Relaxed point defects in GeSiTe3 (P21/c)

Each is one defect in a periodic cell, named by the atoms that it adds and removes. Nearby atoms may have rearranged, and its site needn't be the most stable one. Unless it was free, the lattice is the bulk crystal's, which may come from another functional.

One Te vacancy (Ge12Si12Te35), relaxed in r2SCAN:
59
Lattice="2.2089 0 12.9662 4.4178 13.3213 25.9325 -8.9548 0 21.0192" pbc="T T T"
Te -1.43 0.44 5.805
Te -1.693 2.14 9.838
Ge 0.954 0.277 11.639
Te 0.686 3.785 12.546
Te -4.345 0.552 12.932
Si 1.472 3.204 14.893
Te 2.477 5.586 15.42
Te -0.746 3.129 16.163
Ge 2.065 6.521 17.987
Si 0.087 2.896 18.552
Te 1.992 4.238 19.384
Te -2.156 3.359 19.678
Te -7.6 0.841 20.424
Si -1.369 3.571 22.077
Te -0.698 6.04 22.321
Ge -8.455 0.946 23.074
Te -3.606 3.145 23.218
Ge -1.054 6.767 24.995
Ge -4.828 0.144 25.42
Si -2.83 3.003 25.627
Te -0.961 4.445 26.36
Te 1.938 8.838 26.632
Te -5.093 3.465 26.702
Si 3.676 10.431 27.425
Ge 2.064 6.418 27.869
Si -4.376 3.668 29.126
Te -3.723 6.145 29.351
Te 4.445 10.135 29.808
Te -2.505 2.244 29.902
Te 0.249 10.889 30.103
Te -6.629 3.171 30.186
Te 1.611 7.074 30.541
Si 2.202 9.555 30.847
Ge -4.042 6.901 32.02
Si -5.971 3.217 32.624
Te -3.986 4.533 33.303
Te 2.879 9.755 33.28
Te -1.287 8.819 33.572
Si 0.607 10.231 34.319
Ge 2.618 13.118 34.447
Ge -1.189 6.494 34.913
Te 5.423 11.323 36.108
Te 1.365 10.109 36.736
Te -2.753 11.107 37.098
Te -1.549 7.198 37.59
Si -0.887 9.669 37.835
Te -0.128 9.864 40.243
Te 4.861 12.816 40.191
Te -4.265 8.934 40.613
Si -2.376 10.357 41.339
Ge -0.365 13.228 41.547
Ge -4.211 6.635 41.995
Te -1.606 10.245 43.75
Ge 2.509 13.279 44.288
Te -4.529 7.4 44.664
Si -3.858 9.883 44.89
Te 2.138 12.69 46.99
Te -3.044 10.187 47.268
Te -0.839 12.813 54.03
